Relaxed structures from a DFT study of Hf on In's site next to interstitial O in InGaZnO4 (P2/m)

They can include metastable forms and reference structures, such as a clean host or a free molecule. Learned potentials proposed many of the starting structures, and made any amorphous part.

A periodic cell (Ga24HfIn23O97Zn24, charge +1), relaxed in DD-r2SCAN (24.7% exact exchange):
169
Lattice="-9.4467 3.2725 -8.5453 -1.9887 -9.8174 8.5453 -7.7065 6.545 8.5453" pbc="T T T"
O -11.371 4.91 -5.405
O -8.545 3.279 -5.298
In -7.582 1.643 -4.302
In -10.43 3.274 -4.31
In -10.431 0.003 -4.191
O -6.627 0.006 -3.297
O -12.301 3.245 -3.298
O -9.477 -1.654 -3.153
O -9.495 1.656 -3.185
Zn -12.382 -0.008 -1.276
Zn -6.668 -0.007 -1.33
Ga -9.575 1.648 -1.268
Zn -12.362 3.275 -1.331
Zn -6.669 3.286 -1.331
Ga -9.498 4.913 -1.271
Zn -12.347 6.547 -1.294
Ga -9.504 -1.628 -1.219
Ga -3.805 1.63 -1.227
Ga -15.203 8.204 -1.174
O -10.427 -0.026 -1.14
O -4.707 -0.005 -1.052
O -10.419 3.321 -1.106
O -10.402 -3.262 -1.015
O -7.71 1.64 -0.976
O -7.68 -1.632 -0.905
O -13.367 1.647 -0.877
O -13.338 4.903 -0.858
O -9.634 1.632 0.73
O -9.48 -4.895 0.92
O -3.783 -1.627 0.912
O -3.795 1.628 0.928
O -15.207 4.906 0.902
O -15.2 8.176 0.918
O -12.479 -3.285 1.009
O -6.75 -3.255 1.04
O -9.497 -1.587 0.961
O -6.795 0.039 1.015
O -1.048 -0.017 1.025
Ga -7.769 1.639 1.015
O -6.8 3.243 1.022
O -9.495 4.874 0.991
O -12.451 6.558 1.039
O -12.47 -0.017 1.056
O -12.456 3.27 1.102
Ga -7.647 -4.895 1.22
Ga -13.392 -1.653 1.211
Ga -7.655 -1.612 1.246
Ga -1.952 -1.648 1.202
Ga -13.373 1.635 1.215
Ga -13.351 4.917 1.206
Zn -10.511 -6.534 1.281
Zn -10.507 -3.256 1.278
Zn -4.778 -3.273 1.28
Zn -4.83 0.009 1.326
Zn -16.224 6.544 1.299
Zn -10.517 0.028 1.391
Zn -10.505 3.251 1.379
O -8.387 1.636 2.879
O -7.65 -4.91 3.147
O -13.37 -1.653 3.143
O -1.904 -1.691 3.123
O -13.422 1.631 3.139
O -13.398 4.94 3.138
O -13.37 8.187 3.147
O -10.533 -3.25 3.249
O -7.614 -1.625 3.179
O -7.617 4.899 3.187
O -4.802 -3.319 3.252
O -4.772 -0.045 3.294
O -7.043 1.633 3.332
O -16.296 3.273 3.26
O -4.771 3.301 3.308
O -16.293 6.545 3.256
O -10.541 6.546 3.265
O -10.546 0.099 3.377
O -10.546 3.179 3.379
In -9.564 -4.901 4.246
In -3.807 -1.672 4.235
In -9.549 -1.636 4.228
In -12.486 -0.019 4.23
In -12.499 3.302 4.21
In -15.309 4.918 4.248
In -9.56 4.916 4.223
In -6.713 -6.55 4.259
In -12.413 -3.271 4.264
In -6.701 -3.296 4.253
In -15.26 -1.626 4.282
In -15.309 1.641 4.272
In -3.815 1.63 4.266
In -12.43 6.552 4.273
In -3.877 -4.922 4.352
In -6.586 -0.089 4.434
In -6.594 3.354 4.433
Hf -9.685 1.641 4.646
O -8.552 0.011 5.231
O -8.557 3.268 5.234
O -2.894 -6.567 5.305
O -8.606 -6.54 5.25
O -14.282 -3.271 5.287
O -8.595 -3.262 5.256
O -2.895 -3.278 5.289
O -14.328 0.007 5.277
O -14.35 3.289 5.256
O -5.769 -8.178 5.38
O -11.464 -4.893 5.352
O -5.791 -4.924 5.403
O -5.705 -1.724 5.431
O -11.468 -1.617 5.377
O -17.207 1.63 5.41
O -11.634 1.647 5.354
O -11.487 4.897 5.368
O -5.636 1.633 5.479
O -9.695 1.634 7.002
Zn -8.648 -3.284 7.229
Zn -14.36 0.005 7.247
Zn -14.377 3.287 7.231
Zn -8.65 6.546 7.228
Zn -2.937 -6.555 7.28
Ga -5.8 -4.929 7.341
Ga -11.479 -1.632 7.302
Zn -8.622 -0.011 7.279
Ga -17.206 1.641 7.344
Ga -11.527 1.641 7.33
Zn -8.628 3.284 7.281
Ga -11.504 4.914 7.299
Ga -5.759 -1.668 7.365
Ga -5.73 1.633 7.371
O -6.703 -6.561 7.513
O -12.363 -3.271 7.529
O -6.691 -3.29 7.539
O -18.122 0.012 7.547
O -12.394 -0.002 7.521
O -6.661 -0.015 7.48
O -12.412 3.277 7.522
O -6.664 3.281 7.492
O -3.963 -8.197 7.631
O -9.672 -4.904 7.632
O -3.964 -4.91 7.63
O -15.355 -1.634 7.65
O -9.646 -1.634 7.621
O -15.37 1.644 7.627
O -9.667 4.903 7.61
O -11.362 1.642 9.364
O -5.782 -4.938 9.472
O -11.468 -1.624 9.464
O -5.774 -1.641 9.453
O -8.767 0.065 9.483
O -8.771 3.204 9.472
O -8.759 -3.275 9.591
O -14.44 0.018 9.578
Ga -3.946 -8.195 9.756
Ga -9.652 -4.925 9.796
Zn -12.475 -3.275 9.827
Zn -6.787 -3.292 9.848
Ga -15.341 -1.627 9.767
Ga -9.643 -1.63 9.758
Zn -12.472 0.013 9.835
Zn -6.775 -0.003 9.85
Zn -6.824 -6.573 9.884
Ga -9.627 1.635 9.97
O -9.631 -1.595 11.687
O -6.811 -3.269 11.819
O -12.512 0.019 11.808
O -9.646 1.631 11.795
In -8.698 -3.252 12.799
In -11.563 -1.635 12.808
In -8.699 -0.015 12.891
O -10.585 -3.275 13.8
O -7.711 -4.835 13.988

A periodic cell (Ga24HfIn23O97Zn24, charge -1), relaxed in DD-r2SCAN (24.7% exact exchange):
169
Lattice="-9.4467 3.2725 -8.5453 -1.9887 -9.8174 8.5453 -7.7065 6.545 8.5453" pbc="T T T"
O -11.383 4.903 -5.384
O -8.56 3.242 -5.278
In -7.572 1.614 -4.272
In -10.434 0.011 -4.244
In -10.44 3.273 -4.239
O -6.566 -0.011 -3.303
O -12.347 3.285 -3.268
O -9.491 -1.639 -3.14
O -9.48 1.639 -3.146
Zn -12.355 0.002 -1.297
Zn -6.627 -0.019 -1.333
Zn -12.392 3.277 -1.279
Zn -6.628 3.262 -1.324
Zn -12.374 6.543 -1.31
Ga -9.493 -1.624 -1.191
Ga -9.485 1.637 -1.199
Ga -3.781 1.638 -1.223
Ga -9.499 4.89 -1.198
Ga -15.239 8.176 -1.248
O -10.405 0 -1.068
O -10.391 -3.269 -1.014
O -7.647 -1.653 -0.956
O -4.67 -0.008 -1.016
O -7.622 1.623 -0.96
O -10.424 3.261 -1.049
O -13.429 4.932 -0.962
O -13.401 1.614 -0.943
O -9.434 1.631 0.831
O -9.44 4.896 0.842
O -9.475 -4.91 0.914
O -9.479 -1.604 0.899
O -3.752 -1.635 0.933
O -3.755 1.637 0.923
O -15.264 4.932 0.858
O -15.219 8.162 0.897
O -12.456 -3.271 1.03
O -6.76 -3.278 1.045
O -12.468 0.009 1.049
O -6.737 -0.023 1.024
O -1.034 -0.004 1.007
O -12.577 3.279 0.968
O -6.736 3.263 1.04
O -12.489 6.536 1.034
Ga -7.642 -4.914 1.222
Ga -13.363 -1.63 1.231
Ga -7.654 -1.646 1.239
Ga -1.937 -1.637 1.241
Ga -13.404 1.626 1.201
Ga -7.628 1.62 1.191
Ga -13.426 4.921 1.189
Zn -10.496 -6.549 1.299
Zn -4.784 -3.278 1.271
Zn -10.478 -3.247 1.325
Zn -4.772 -0.007 1.29
Zn -16.254 6.551 1.316
Zn -10.501 0.084 1.407
Zn -10.538 3.273 1.379
O -11.011 2.095 2.925
O -11.044 4.481 2.924
O -7.666 1.603 3.129
O -13.512 1.658 3.127
O -13.534 4.869 3.113
O -7.664 4.938 3.131
O -13.382 8.175 3.132
O -7.649 -4.929 3.15
O -7.65 -1.663 3.167
O -13.38 -1.646 3.154
O -1.927 -1.624 3.167
O -10.542 -3.349 3.286
O -4.816 -3.248 3.256
O -10.532 -0.302 3.315
O -4.825 0.009 3.267
O -16.277 3.273 3.277
O -4.844 3.276 3.268
O -16.272 6.538 3.283
Hf -12.305 3.271 3.966
In -12.415 0.014 4.22
In -9.58 1.495 4.241
In -6.759 3.274 4.23
In -9.581 5.047 4.23
In -12.405 6.507 4.179
In -6.702 -6.562 4.26
In -9.57 -4.956 4.274
In -3.847 -4.867 4.26
In -12.43 -3.276 4.292
In -6.698 -3.292 4.254
In -15.296 -1.634 4.262
In -3.853 -1.62 4.27
In -6.714 -0.019 4.262
In -15.299 1.645 4.303
In -3.871 1.644 4.274
In -15.302 4.896 4.309
In -9.56 -1.746 4.366
O -8.74 3.275 5.12
O -14.197 3.267 5.198
O -8.585 -6.569 5.255
O -2.857 -6.475 5.305
O -14.336 -3.272 5.259
O -8.569 -3.342 5.289
O -2.884 -3.253 5.268
O -14.302 -0.01 5.255
O -8.591 -0.037 5.288
O -5.796 -8.165 5.417
O -11.48 -4.924 5.402
O -5.758 -4.908 5.39
O -11.519 -1.664 5.428
O -5.772 -1.645 5.378
O -17.206 1.648 5.4
O -5.816 1.648 5.359
O -11.563 1.708 5.38
O -11.56 4.827 5.379
Zn -8.693 3.277 7.132
Zn -14.352 -0.008 7.227
Zn -14.337 3.269 7.163
Zn -2.906 -6.528 7.286
Ga -5.763 -4.903 7.314
Zn -8.633 -3.283 7.265
Ga -11.511 -1.664 7.349
Ga -5.785 -1.636 7.31
Zn -8.658 -0.003 7.267
Ga -17.198 1.642 7.333
Ga -11.514 1.639 7.295
Ga -5.816 1.65 7.295
Ga -11.505 4.893 7.289
Zn -8.642 6.546 7.266
O -6.74 3.288 7.437
O -6.662 -6.534 7.54
O -12.417 -3.299 7.506
O -6.672 -3.279 7.51
O -18.105 0.006 7.516
O -12.393 -0.002 7.523
O -6.689 -0.001 7.483
O -3.933 -8.168 7.613
O -9.627 -4.929 7.597
O -3.936 -4.898 7.64
O -9.663 -1.651 7.609
O -15.393 -1.637 7.605
O -15.359 1.644 7.597
O -9.677 1.649 7.579
O -12.404 3.27 7.583
O -9.671 4.905 7.575
O -11.485 -1.675 9.445
O -5.793 -1.628 9.427
O -5.751 -4.896 9.48
O -11.47 1.617 9.475
O -8.737 -3.264 9.569
O -14.459 -0.01 9.559
O -8.758 0.007 9.552
O -8.758 3.278 9.568
Ga -9.623 -4.914 9.737
Ga -3.916 -8.179 9.786
Zn -6.758 -6.54 9.84
Ga -15.371 -1.643 9.751
Ga -9.661 -1.637 9.78
Ga -9.651 1.646 9.773
Zn -12.504 -3.365 9.935
Zn -6.773 -3.265 9.853
Zn -12.483 -0.031 9.852
Zn -6.784 0.008 9.853
O -9.632 -1.603 11.708
O -9.632 1.654 11.703
O -6.82 -3.266 11.823
O -12.506 -2.965 11.849
O -12.521 0.067 11.823
In -8.699 -3.253 12.808
In -8.694 0.021 12.821
In -11.541 -1.528 12.909
O -10.572 -3.238 13.833
O -7.789 -4.911 13.911

A periodic cell (Ga24HfIn23O97Zn24, charge +2, net moment 1 μB), relaxed in r2SCAN:
169
Lattice="-9.5138 3.2959 -8.5977 -2.0024 -9.8877 8.5977 -7.7605 6.5918 8.5977" pbc="T T T"
O -11.46 4.951 -5.441
O -8.607 3.305 -5.346
In -10.507 3.3 -4.354
In -7.635 1.656 -4.346
In -10.507 0.001 -4.224
O -6.67 0.004 -3.334
O -12.4 3.268 -3.323
O -9.543 -1.657 -3.164
O -9.569 1.672 -3.219
Zn -6.702 -0.031 -1.377
Zn -6.701 3.336 -1.382
Zn -12.465 -0.007 -1.285
Ga -9.647 1.663 -1.303
Zn -12.447 3.292 -1.346
Ga -9.564 4.943 -1.28
Zn -12.435 6.592 -1.298
Ga -9.571 -1.631 -1.221
Ga -3.836 1.641 -1.239
Ga -15.307 8.273 -1.157
O -10.502 -0.013 -1.123
O -4.746 -0.007 -1.055
O -7.746 1.654 -1.054
O -10.497 3.338 -1.099
O -10.479 -3.273 -1.009
O -7.732 -1.634 -0.899
O -13.447 1.657 -0.864
O -13.432 4.928 -0.874
O -9.642 1.649 0.746
O -9.55 -4.923 0.926
O -3.816 -1.63 0.926
O -3.831 1.638 0.946
Ga -7.773 1.652 0.883
O -15.317 4.933 0.9
O -15.311 8.229 0.921
O -12.56 -3.309 1.009
O -9.564 -1.587 0.985
O -6.836 0.049 1.02
O -1.054 -0.016 1.026
O -6.844 3.259 1.03
O -9.562 4.902 1.006
O -12.529 6.597 1.032
O -6.799 -3.266 1.058
O -12.533 -0.015 1.083
O -12.519 3.291 1.119
Ga -7.7 -4.926 1.222
Ga -13.477 -1.663 1.215
Ga -1.967 -1.658 1.204
Ga -13.456 1.648 1.225
Ga -13.436 4.946 1.207
Zn -10.586 -6.577 1.279
Zn -10.579 -3.272 1.285
Zn -4.817 -3.29 1.291
Ga -7.709 -1.617 1.262
Zn -4.861 0.008 1.334
Zn -16.336 6.587 1.309
Zn -10.576 0.042 1.401
Zn -10.565 3.268 1.389
O -8.429 1.641 2.965
O -1.926 -1.702 3.135
O -13.489 4.97 3.147
O -7.704 -4.939 3.162
O -13.464 -1.668 3.163
O -7.658 -1.599 3.22
O -13.51 1.643 3.161
O -7.118 1.645 3.247
O -7.662 4.9 3.224
O -13.46 8.239 3.154
O -10.61 -3.259 3.267
O -4.836 -3.342 3.269
O -4.864 -0.03 3.325
O -16.414 3.292 3.283
O -4.862 3.31 3.335
O -16.41 6.589 3.266
O -10.607 6.584 3.281
O -10.576 0.146 3.42
O -10.574 3.157 3.42
In -12.574 -0.02 4.248
In -12.587 3.326 4.226
In -6.756 -6.597 4.269
In -9.633 -4.93 4.257
In -12.5 -3.293 4.3
In -6.748 -3.324 4.277
In -3.835 -1.688 4.252
In -15.369 -1.636 4.3
In -9.612 -1.642 4.262
In -3.843 1.643 4.287
In -15.416 1.652 4.313
In -9.621 4.945 4.257
In -15.419 4.951 4.269
In -12.513 6.596 4.288
In -3.904 -4.959 4.385
In -6.632 3.398 4.546
In -6.622 -0.111 4.555
Hf -9.811 1.652 4.792
O -8.664 -6.582 5.264
O -14.399 -3.295 5.32
O -8.653 -3.279 5.296
O -2.913 -3.3 5.329
O -14.427 0.003 5.315
O -8.601 0.045 5.282
O -14.449 3.318 5.296
O -8.605 3.257 5.285
O -5.813 -8.239 5.413
O -2.917 -6.616 5.355
O -5.833 -4.963 5.442
O -11.546 -4.934 5.384
O -11.543 -1.613 5.413
O -11.765 1.66 5.425
O -11.562 4.915 5.4
O -5.724 -1.766 5.49
O -17.328 1.642 5.455
O -5.714 1.645 5.508
O -9.79 1.644 7.049
Zn -2.958 -6.599 7.337
Zn -8.71 -3.31 7.276
Zn -14.466 0.006 7.292
Zn -14.487 3.317 7.277
Ga -11.588 4.947 7.348
Zn -8.712 6.596 7.281
Ga -5.839 -4.966 7.389
Ga -5.792 -1.693 7.438
Ga -11.561 -1.646 7.359
Zn -8.685 -0.013 7.358
Ga -5.775 1.641 7.435
Ga -17.329 1.661 7.401
Ga -11.64 1.652 7.418
Zn -8.69 3.304 7.357
O -6.709 -0.023 7.5
O -6.712 3.306 7.519
O -6.757 -6.609 7.576
O -12.453 -3.301 7.571
O -6.747 -3.321 7.61
O -18.258 0.019 7.612
O -12.495 -0.01 7.592
O -12.516 3.308 7.597
O -3.995 -8.254 7.684
O -9.737 -4.944 7.687
O -3.988 -4.935 7.691
O -15.455 -1.646 7.706
O -9.708 -1.65 7.671
O -15.473 1.66 7.681
O -9.736 4.934 7.66
O -11.446 1.653 9.435
O -5.82 -4.978 9.546
O -11.551 -1.645 9.519
O -5.811 -1.648 9.513
O -8.821 0.066 9.532
O -8.828 3.22 9.521
O -14.539 0.021 9.638
O -8.819 -3.306 9.661
Ga -3.975 -8.252 9.809
Ga -15.443 -1.641 9.819
Ga -9.712 -1.648 9.824
Zn -6.865 -6.616 9.937
Ga -9.719 -4.963 9.862
Zn -12.56 -3.305 9.888
Zn -6.833 -3.317 9.907
Zn -12.564 0.003 9.899
Zn -6.822 -0.007 9.927
Ga -9.694 1.643 10.039
O -9.7 -1.605 11.762
O -6.858 -3.292 11.887
O -12.592 0.016 11.877
O -9.714 1.638 11.873
In -8.759 -3.27 12.876
In -11.643 -1.649 12.895
In -8.761 -0.014 12.987
O -10.656 -3.309 13.896
O -7.748 -4.843 14.095

A periodic cell (Ga24HfIn23O97Zn24, charge +1), relaxed in r2SCAN:
169
Lattice="-9.5138 3.2959 -8.5977 -2.0024 -9.8877 8.5977 -7.7605 6.5918 8.5977" pbc="T T T"
O -11.451 4.946 -5.441
O -8.605 3.303 -5.337
In -7.635 1.655 -4.329
In -10.504 3.298 -4.338
In -10.505 0.003 -4.214
O -6.675 0.006 -3.309
O -12.39 3.268 -3.313
O -9.543 -1.667 -3.169
O -9.562 1.67 -3.204
Zn -12.47 -0.007 -1.28
Zn -6.718 -0.006 -1.334
Ga -9.645 1.66 -1.275
Zn -12.449 3.298 -1.338
Zn -6.718 3.309 -1.335
Ga -9.566 4.947 -1.271
Zn -12.435 6.594 -1.299
Ga -9.573 -1.639 -1.221
Ga -3.834 1.642 -1.23
Ga -15.312 8.262 -1.178
O -10.506 -0.025 -1.148
O -4.746 -0.005 -1.054
O -10.499 3.344 -1.109
O -10.481 -3.285 -1.016
O -7.764 1.652 -0.981
O -7.731 -1.645 -0.907
O -13.459 1.66 -0.88
O -13.428 4.937 -0.862
O -9.706 1.643 0.737
O -9.55 -4.93 0.923
O -3.813 -1.638 0.913
O -3.826 1.639 0.931
O -15.316 4.94 0.906
O -15.309 8.234 0.923
O -12.563 -3.308 1.009
O -6.793 -3.278 1.042
O -9.569 -1.596 0.962
O -6.838 0.04 1.015
O -1.051 -0.017 1.026
Ga -7.824 1.651 1.026
O -6.844 3.265 1.023
O -9.567 4.908 0.989
O -12.533 6.605 1.039
O -12.551 -0.017 1.057
O -12.537 3.293 1.106
Ga -7.7 -4.93 1.223
Ga -13.485 -1.665 1.215
Ga -1.965 -1.661 1.205
Ga -7.709 -1.623 1.248
Ga -13.466 1.648 1.22
Ga -13.442 4.951 1.211
Zn -10.585 -6.581 1.286
Zn -10.581 -3.278 1.283
Zn -4.811 -3.298 1.284
Zn -4.864 0.009 1.33
Zn -16.338 6.59 1.305
Zn -10.591 0.029 1.402
Zn -10.578 3.275 1.388
O -8.457 1.648 2.901
O -1.917 -1.704 3.139
O -7.706 -4.946 3.163
O -13.464 -1.665 3.159
O -7.67 -1.633 3.195
O -13.517 1.642 3.155
O -7.673 4.931 3.203
O -13.493 4.977 3.154
O -13.464 8.244 3.163
O -10.608 -3.272 3.262
O -4.836 -3.343 3.264
O -4.807 -0.045 3.306
O -7.076 1.645 3.339
O -16.411 3.295 3.274
O -4.806 3.324 3.321
O -16.408 6.592 3.27
O -10.615 6.592 3.278
O -10.617 0.107 3.394
O -10.616 3.195 3.395
In -12.584 3.325 4.233
In -9.628 4.948 4.249
In -6.76 -6.597 4.286
In -9.632 -4.935 4.273
In -12.5 -3.294 4.293
In -6.749 -3.318 4.276
In -3.834 -1.684 4.258
In -15.367 -1.638 4.308
In -9.617 -1.645 4.253
In -12.572 -0.018 4.255
In -3.841 1.642 4.292
In -15.416 1.652 4.299
In -15.416 4.953 4.274
In -12.518 6.598 4.302
In -3.905 -4.957 4.378
In -6.633 -0.088 4.464
In -6.642 3.377 4.463
Hf -9.751 1.653 4.681
O -8.668 -6.587 5.29
O -2.916 -6.615 5.345
O -14.384 -3.294 5.326
O -8.656 -3.283 5.294
O -2.918 -3.301 5.328
O -14.428 0.008 5.315
O -8.615 0.018 5.267
O -14.449 3.312 5.295
O -8.62 3.285 5.271
O -5.809 -8.236 5.416
O -5.833 -4.958 5.439
O -11.545 -4.929 5.389
O -11.547 -1.627 5.413
O -17.328 1.639 5.447
O -11.71 1.659 5.388
O -11.566 4.93 5.405
O -5.744 -1.738 5.466
O -5.675 1.644 5.516
O -9.761 1.646 7.04
Zn -2.959 -6.602 7.328
Zn -8.71 -3.307 7.274
Zn -14.462 0.006 7.294
Zn -8.684 -0.009 7.327
Zn -14.479 3.311 7.277
Zn -8.689 3.305 7.329
Ga -11.585 4.948 7.349
Zn -8.711 6.593 7.275
Ga -5.843 -4.965 7.389
Ga -5.801 -1.679 7.413
Ga -11.56 -1.643 7.351
Ga -5.77 1.644 7.42
Ga -17.329 1.653 7.393
Ga -11.607 1.653 7.377
O -6.714 -0.015 7.528
O -6.716 3.304 7.541
O -6.756 -6.608 7.565
O -12.455 -3.294 7.58
O -6.744 -3.313 7.591
O -18.256 0.012 7.6
O -12.486 0 7.573
O -12.504 3.299 7.575
O -3.988 -8.257 7.68
O -9.737 -4.938 7.682
O -3.99 -4.944 7.678
O -15.461 -1.645 7.698
O -9.709 -1.645 7.67
O -15.475 1.656 7.676
O -9.731 4.936 7.659
O -11.441 1.653 9.422
O -5.825 -4.974 9.528
O -5.817 -1.652 9.509
O -11.552 -1.636 9.518
O -8.823 0.067 9.535
O -8.827 3.224 9.524
O -8.816 -3.299 9.647
O -14.536 0.018 9.631
Ga -3.973 -8.254 9.812
Ga -15.448 -1.639 9.824
Ga -9.71 -1.642 9.814
Zn -6.872 -6.619 9.941
Ga -9.72 -4.96 9.851
Zn -12.561 -3.299 9.885
Zn -6.834 -3.315 9.905
Zn -12.559 0.014 9.893
Zn -6.822 -0.003 9.908
Ga -9.692 1.647 10.031
O -9.7 -1.606 11.756
O -6.858 -3.293 11.884
O -12.599 0.019 11.874
O -9.714 1.642 11.869
In -8.76 -3.276 12.875
In -11.644 -1.647 12.887
In -8.76 -0.015 12.972
O -10.66 -3.301 13.891
O -7.764 -4.868 14.076

A periodic cell (Ga24HfIn23O97Zn24, charge -1), relaxed in r2SCAN:
169
Lattice="-9.5138 3.2959 -8.5977 -2.0024 -9.8877 8.5977 -7.7605 6.5918 8.5977" pbc="T T T"
O -11.465 4.939 -5.421
O -8.62 3.263 -5.318
In -10.508 0.011 -4.274
In -7.625 1.624 -4.299
In -10.515 3.296 -4.267
O -6.611 -0.013 -3.317
O -12.434 3.309 -3.28
O -9.559 -1.65 -3.156
O -9.546 1.649 -3.164
Zn -12.443 0.003 -1.304
Zn -6.675 -0.019 -1.338
Zn -12.48 3.3 -1.283
Zn -6.677 3.285 -1.328
Zn -12.461 6.589 -1.316
Ga -15.347 8.234 -1.252
Ga -9.561 -1.636 -1.196
Ga -9.555 1.649 -1.205
Ga -3.81 1.65 -1.227
Ga -9.568 4.924 -1.205
O -10.484 0.001 -1.067
O -10.503 3.285 -1.053
O -10.47 -3.293 -1.013
O -7.699 -1.666 -0.957
O -4.709 -0.008 -1.018
O -7.674 1.634 -0.962
O -13.522 4.969 -0.966
O -13.494 1.624 -0.948
O -9.506 1.644 0.838
O -9.513 4.929 0.85
O -9.544 -4.946 0.918
O -9.549 -1.616 0.904
O -3.782 -1.646 0.935
O -3.785 1.649 0.925
O -15.375 4.967 0.862
O -15.329 8.218 0.9
O -12.539 -3.293 1.032
O -6.803 -3.303 1.049
O -6.78 -0.024 1.025
O -1.036 -0.004 1.007
O -12.657 3.302 0.963
O -6.779 3.286 1.041
O -12.57 6.581 1.039
O -12.55 0.011 1.053
Ga -7.694 -4.95 1.225
Ga -7.706 -1.659 1.241
Ga -13.457 -1.64 1.234
Ga -1.95 -1.648 1.241
Ga -13.498 1.639 1.205
Ga -7.682 1.631 1.196
Ga -13.52 4.955 1.194
Zn -10.569 -6.597 1.303
Zn -10.551 -3.272 1.328
Zn -4.818 -3.302 1.276
Zn -4.806 -0.007 1.294
Zn -16.369 6.597 1.321
Zn -10.572 0.081 1.408
Zn -10.61 3.298 1.392
O -11.093 2.115 2.945
O -11.132 4.517 2.942
O -7.721 1.615 3.147
O -13.606 1.68 3.145
O -13.631 4.893 3.13
O -7.719 4.973 3.148
O -13.475 8.232 3.149
O -7.704 -4.966 3.167
O -13.474 -1.655 3.17
O -7.705 -1.674 3.183
O -1.942 -1.635 3.182
O -10.616 -3.372 3.298
O -4.849 -3.271 3.268
O -10.604 -0.301 3.327
O -4.858 0.009 3.28
O -16.392 3.297 3.291
O -4.877 3.301 3.281
O -16.385 6.584 3.297
Hf -12.39 3.296 3.994
In -12.501 0.018 4.246
In -12.491 6.55 4.202
In -6.748 -6.61 4.287
In -9.638 -4.992 4.298
In -3.874 -4.901 4.286
In -12.518 -3.299 4.315
In -6.745 -3.316 4.279
In -15.403 -1.645 4.289
In -3.88 -1.631 4.295
In -6.762 -0.019 4.287
In -9.648 1.508 4.27
In -15.406 1.658 4.331
In -3.898 1.656 4.299
In -6.806 3.298 4.257
In -15.409 4.929 4.337
In -9.649 5.081 4.257
In -9.627 -1.759 4.39
O -14.29 3.29 5.235
O -8.798 3.299 5.161
O -8.646 -6.617 5.294
O -2.876 -6.52 5.345
O -8.629 -3.367 5.327
O -14.436 -3.295 5.297
O -2.904 -3.276 5.307
O -14.401 -0.008 5.294
O -8.652 -0.038 5.329
O -11.56 -4.958 5.436
O -5.798 -4.944 5.426
O -5.813 -1.657 5.413
O -17.327 1.66 5.437
O -11.646 1.73 5.417
O -5.855 1.66 5.395
O -11.643 4.852 5.416
O -5.835 -8.228 5.451
O -11.599 -1.674 5.462
Zn -14.439 3.292 7.206
Zn -8.754 3.301 7.18
Zn -2.927 -6.575 7.334
Zn -8.695 -3.306 7.311
Zn -14.453 -0.007 7.275
Zn -8.719 -0.002 7.315
Ga -11.597 1.652 7.344
Ga -5.858 1.662 7.342
Ga -11.588 4.927 7.339
Zn -8.703 6.593 7.314
Ga -5.805 -4.937 7.364
Ga -11.593 -1.675 7.395
Ga -5.827 -1.648 7.356
Ga -17.32 1.654 7.382
O -6.74 -0.001 7.534
O -6.793 3.311 7.488
O -6.715 -6.58 7.59
O -9.693 -4.965 7.648
O -12.509 -3.323 7.559
O -6.725 -3.302 7.561
O -18.237 0.005 7.568
O -12.485 -0.002 7.572
O -15.464 1.656 7.647
O -9.742 1.662 7.629
O -12.499 3.293 7.64
O -9.737 4.94 7.627
O -3.958 -8.226 7.664
O -3.96 -4.932 7.69
O -9.728 -1.663 7.659
O -15.497 -1.65 7.655
O -5.794 -4.931 9.534
O -11.569 -1.685 9.501
O -5.837 -1.639 9.484
O -11.554 1.628 9.529
O -8.794 -3.288 9.624
O -14.554 -0.011 9.612
O -8.813 0.007 9.604
O -8.813 3.302 9.621
Ga -3.943 -8.237 9.84
Ga -9.691 -4.95 9.794
Ga -15.477 -1.656 9.806
Ga -9.728 -1.648 9.835
Ga -9.718 1.658 9.827
Zn -6.806 -6.586 9.898
Zn -6.82 -3.288 9.91
Zn -12.569 -0.03 9.91
Zn -6.831 0.009 9.911
Zn -12.59 -3.386 9.989
O -9.701 -1.615 11.776
O -9.701 1.665 11.771
O -6.866 -3.288 11.889
O -12.589 -2.988 11.913
O -12.609 0.067 11.889
In -8.76 -3.276 12.886
In -8.755 0.021 12.898
In -11.621 -1.539 12.988
O -10.645 -3.262 13.925
O -7.84 -4.946 14
